Relaxed structures: Cmcm ScGe(111) on P63/mmc BN(0001)

3 cells of ScGe(111) on 16 of BN(0001), with [3-1-2] along [10-10]; the film is strained by +1.5% and −0.6% in the plane and −0.1% along its normal. The learned potential PET-MAD placed the film on the substrate, for up to three pairs of terminations. DFT then relaxed up to 6 Å on each side of the interface, with the rest of the substrate held and the rest of the film rigid, and the same atoms of each slab alone.

The interface (96 B, 30 Ge, 96 N and 30 Sc atoms), relaxed in r2SCAN+rVV10:
252
Lattice="-7.5069 4.3341 0 -8.758 -6.5011 0 0 0 44.8" pbc="T T F"
N -9.993 -5.779 6.571
B -11.244 -5.056 6.571
B -8.741 -5.056 6.571
N -13.746 -3.612 6.571
N -11.244 -3.611 6.571
N -8.741 -3.612 6.571
N -6.239 -3.612 6.571
B -14.997 -2.889 6.571
B -12.495 -2.889 6.571
B -9.992 -2.889 6.571
B -7.49 -2.889 6.571
B -4.988 -2.889 6.571
N -14.997 -1.444 6.571
N -12.495 -1.444 6.571
N -9.993 -1.444 6.571
N -7.49 -1.444 6.571
N -4.988 -1.444 6.571
N -2.486 -1.444 6.571
B -13.746 -0.722 6.571
B -11.244 -0.722 6.571
B -8.741 -0.722 6.571
B -6.239 -0.722 6.571
B -3.737 -0.722 6.571
B -1.234 -0.722 6.571
N -11.244 0.723 6.571
N -8.742 0.723 6.571
N -6.239 0.723 6.571
N -3.737 0.723 6.571
B -9.992 1.445 6.571
B -7.49 1.445 6.571
B -4.988 1.445 6.571
N -7.49 2.89 6.571
N -8.768 -5.066 9.894
B -11.27 -3.621 9.894
B -8.768 -3.621 9.894
B -6.265 -3.621 9.894
N -12.521 -2.898 9.894
N -10.019 -2.898 9.894
N -7.517 -2.899 9.894
N -5.014 -2.899 9.894
B -15.023 -1.454 9.894
B -12.521 -1.454 9.894
B -10.019 -1.454 9.894
B -7.516 -1.454 9.894
B -5.014 -1.454 9.894
B -2.512 -1.454 9.894
N -13.772 -0.731 9.894
N -11.27 -0.732 9.894
N -8.768 -0.732 9.894
N -6.265 -0.731 9.894
N -3.763 -0.731 9.894
N -1.261 -0.732 9.894
B -11.27 0.713 9.894
B -8.768 0.713 9.894
B -6.265 0.713 9.894
B -3.763 0.713 9.894
B -1.261 0.713 9.894
N -10.019 1.436 9.894
N -7.517 1.436 9.894
N -5.014 1.436 9.894
N -2.512 1.436 9.894
B -7.516 2.88 9.894
B -5.014 2.88 9.894
N -6.266 3.603 9.894
B -8.758 -5.056 13.263
N -11.26 -3.612 13.263
N -8.758 -3.612 13.263
N -6.256 -3.612 13.263
B -12.511 -2.889 13.263
B -10.009 -2.889 13.263
B -7.507 -2.889 13.263
B -5.005 -2.889 13.263
N -15.014 -1.445 13.263
N -12.511 -1.445 13.263
N -10.009 -1.445 13.263
N -7.507 -1.445 13.263
N -5.005 -1.445 13.263
N -2.502 -1.445 13.263
B -13.763 -0.722 13.263
B -11.26 -0.722 13.263
B -8.758 -0.722 13.263
B -6.256 -0.722 13.263
B -3.753 -0.722 13.263
B -1.251 -0.722 13.263
N -11.26 0.722 13.263
N -8.758 0.722 13.263
N -6.256 0.722 13.263
N -3.753 0.722 13.263
N -1.251 0.722 13.263
B -10.009 1.445 13.263
B -7.507 1.445 13.263
B -5.005 1.445 13.263
B -2.502 1.445 13.263
N -7.507 2.889 13.263
N -5.005 2.889 13.263
B -6.256 3.612 13.263
N -8.758 -5.056 16.498
B -11.26 -3.612 16.498
B -8.758 -3.612 16.498
B -6.256 -3.612 16.498
N -12.511 -2.889 16.498
N -10.009 -2.889 16.498
N -7.507 -2.889 16.498
N -5.005 -2.889 16.498
B -15.014 -1.445 16.498
B -12.511 -1.445 16.498
B -10.009 -1.445 16.498
B -7.507 -1.445 16.498
B -5.005 -1.445 16.498
B -2.502 -1.445 16.498
N -13.763 -0.722 16.498
N -11.26 -0.722 16.498
N -8.758 -0.722 16.498
N -6.256 -0.722 16.498
N -3.753 -0.722 16.498
N -1.251 -0.722 16.498
B -11.26 0.722 16.498
B -8.758 0.722 16.498
B -6.256 0.722 16.498
B -3.753 0.722 16.498
B -1.251 0.722 16.498
N -10.009 1.445 16.498
N -7.507 1.445 16.498
N -5.005 1.445 16.498
N -2.502 1.445 16.498
B -7.507 2.889 16.498
B -5.005 2.889 16.498
N -6.256 3.612 16.498
N -10.005 -5.764 19.826
B -11.257 -5.042 19.826
B -8.754 -5.042 19.826
N -13.759 -3.597 19.826
N -11.256 -3.597 19.826
N -8.754 -3.597 19.826
N -6.252 -3.596 19.828
B -15.01 -2.875 19.827
B -12.507 -2.875 19.826
B -10.005 -2.875 19.828
B -7.503 -2.874 19.828
B -5.001 -2.875 19.829
N -15.009 -1.43 19.827
N -12.508 -1.43 19.828
N -10.004 -1.429 19.83
N -7.503 -1.429 19.83
N -4.999 -1.43 19.829
N -2.499 -1.429 19.828
B -13.758 -0.707 19.827
B -11.256 -0.708 19.827
B -8.754 -0.707 19.83
B -6.251 -0.708 19.828
B -3.749 -0.707 19.827
B -1.248 -0.707 19.826
N -11.256 0.737 19.828
N -8.754 0.737 19.828
N -6.252 0.737 19.827
N -3.751 0.737 19.827
B -10.005 1.46 19.83
B -7.503 1.46 19.83
B -5.001 1.46 19.828
N -7.504 2.904 19.826
B -10.007 -5.764 23.141
N -11.256 -5.042 23.137
N -8.755 -5.043 23.128
B -13.759 -3.598 23.135
B -11.256 -3.597 23.134
B -8.755 -3.597 23.136
B -6.251 -3.596 23.14
N -15.01 -2.873 23.13
N -10.005 -2.876 23.11
N -7.502 -2.875 23.146
N -5.001 -2.875 23.121
B -15.011 -1.429 23.128
B -10.007 -1.433 23.136
B -5.003 -1.433 23.149
B -2.498 -1.431 23.145
N -1.248 -0.709 23.143
B -11.257 0.738 23.143
B -8.755 0.739 23.136
B -6.252 0.738 23.134
B -3.75 0.74 23.139
N -10.005 1.461 23.122
N -7.504 1.459 23.121
N -5 1.459 23.112
B -7.503 2.902 23.131
N -12.508 -2.875 23.155
B -12.508 -1.43 23.158
B -7.503 -1.431 23.158
N -13.76 -0.708 23.151
N -11.256 -0.709 23.156
N -8.756 -0.709 23.167
N -6.253 -0.708 23.153
N -3.751 -0.708 23.176
Ge -9.328 -3.712 26.663
Ge -11.413 1.343 26.66
Ge -5.993 2.064 26.663
Sc -15.285 -1.752 26.96
Sc -9.864 -1.025 26.955
Sc -4.441 -0.308 26.953
Ge -12.668 -0.756 27.311
Ge -7.246 -0.034 27.315
Ge -1.825 0.688 27.306
Sc -12.157 -3.52 27.462
Sc -6.737 -2.8 27.467
Sc -8.822 2.258 27.478
Ge -10.978 -1.388 29.397
Ge -5.557 -0.667 29.396
Ge -0.135 0.056 29.399
Sc -9.486 -3.745 29.478
Sc -11.571 1.311 29.477
Sc -6.149 2.034 29.479
Sc -13.9 -1.07 30.05
Sc -3.057 0.375 30.049
Sc -8.479 -0.347 30.05
Ge -12.434 -3.425 30.196
Ge -7.013 -2.703 30.198
Ge -9.099 2.353 30.201
Ge -10.674 -4.075 31.994
Ge -5.252 -3.353 31.994
Ge -7.337 1.703 31.994
Sc -11.29 -1.37 32.121
Sc -5.869 -0.648 32.121
Sc -0.447 0.075 32.121
Sc -8.203 -3.01 32.715
Sc -10.288 2.047 32.715
Sc -4.867 2.769 32.715
Ge -14.246 -1.026 32.844
Ge -8.824 -0.304 32.844
Ge -3.402 0.419 32.844
Ge -12.473 -1.655 34.636
Ge -7.051 -0.933 34.636
Ge -1.629 -0.21 34.636
Sc -11.01 -4.015 34.769
Sc -5.589 -3.293 34.769
Sc -7.674 1.764 34.769
Sc -7.926 -5.665 35.343
Sc -10.011 -0.608 35.343
Sc -4.589 0.114 35.343
Ge -8.508 -2.96 35.433
Ge -3.087 -2.237 35.433
Ge -5.172 2.819 35.433
Ge -12.281 -4.327 37.425
Ge -6.86 -3.605 37.425
Sc -12.775 -1.552 37.372
Sc -7.354 -0.83 37.372
Sc -1.932 -0.107 37.372
Ge -8.945 1.452 37.425
Sc -9.668 -3.311 37.859
Sc -4.247 -2.588 37.859
Sc -6.332 2.468 37.859
Ge -8.124 -5.696 38.179
Ge -10.209 -0.64 38.179
Ge -4.787 0.082 38.179

The strained slab of Cmcm ScGe(111) alone (30 Ge and 30 Sc atoms), relaxed in r2SCAN+rVV10:
60
Lattice="-7.5069 4.3341 0 -8.758 -6.5011 0 0 0 25.6" pbc="T T F"
Ge -9.327 -3.702 7.025
Ge -11.412 1.354 7.024
Ge -5.99 2.077 7.024
Sc -15.281 -1.739 7.355
Sc -9.86 -1.017 7.355
Sc -4.438 -0.294 7.355
Ge -12.665 -0.736 7.735
Ge -7.243 -0.013 7.735
Ge -1.821 0.709 7.735
Sc -12.164 -3.504 7.851
Sc -6.743 -2.781 7.851
Sc -8.828 2.275 7.851
Ge -10.989 -1.371 9.784
Ge -5.567 -0.649 9.784
Ge -0.145 0.073 9.784
Sc -9.494 -3.724 9.852
Sc -4.072 -3.002 9.851
Sc -6.158 2.055 9.851
Sc -13.912 -1.041 10.437
Sc -8.49 -0.319 10.437
Sc -3.069 0.404 10.437
Ge -12.453 -3.399 10.577
Ge -7.031 -2.676 10.577
Ge -9.116 2.38 10.577
Ge -10.689 -4.04 12.374
Ge -5.268 -3.317 12.374
Ge -7.353 1.739 12.374
Sc -11.306 -1.334 12.502
Sc -5.884 -0.612 12.502
Sc -0.463 0.11 12.502
Sc -8.219 -2.974 13.096
Sc -10.304 2.082 13.096
Sc -4.882 2.805 13.096
Ge -14.261 -0.99 13.225
Ge -8.839 -0.268 13.225
Ge -3.418 0.455 13.225
Ge -12.488 -1.619 15.017
Ge -7.066 -0.897 15.017
Ge -1.645 -0.175 15.017
Sc -11.026 -3.979 15.149
Sc -5.604 -3.257 15.149
Sc -7.689 1.8 15.149
Sc -7.941 -5.629 15.723
Sc -10.026 -0.572 15.723
Sc -4.605 0.15 15.723
Ge -8.524 -2.924 15.814
Ge -3.102 -2.202 15.814
Ge -5.187 2.855 15.814
Ge -12.297 -4.291 17.805
Ge -6.875 -3.569 17.805
Sc -12.791 -1.516 17.753
Sc -7.369 -0.794 17.753
Sc -1.948 -0.072 17.753
Ge -8.961 1.487 17.805
Sc -9.684 -3.275 18.24
Sc -4.262 -2.552 18.24
Sc -6.347 2.504 18.24
Ge -8.139 -5.661 18.56
Ge -10.224 -0.604 18.56
Ge -4.803 0.118 18.56
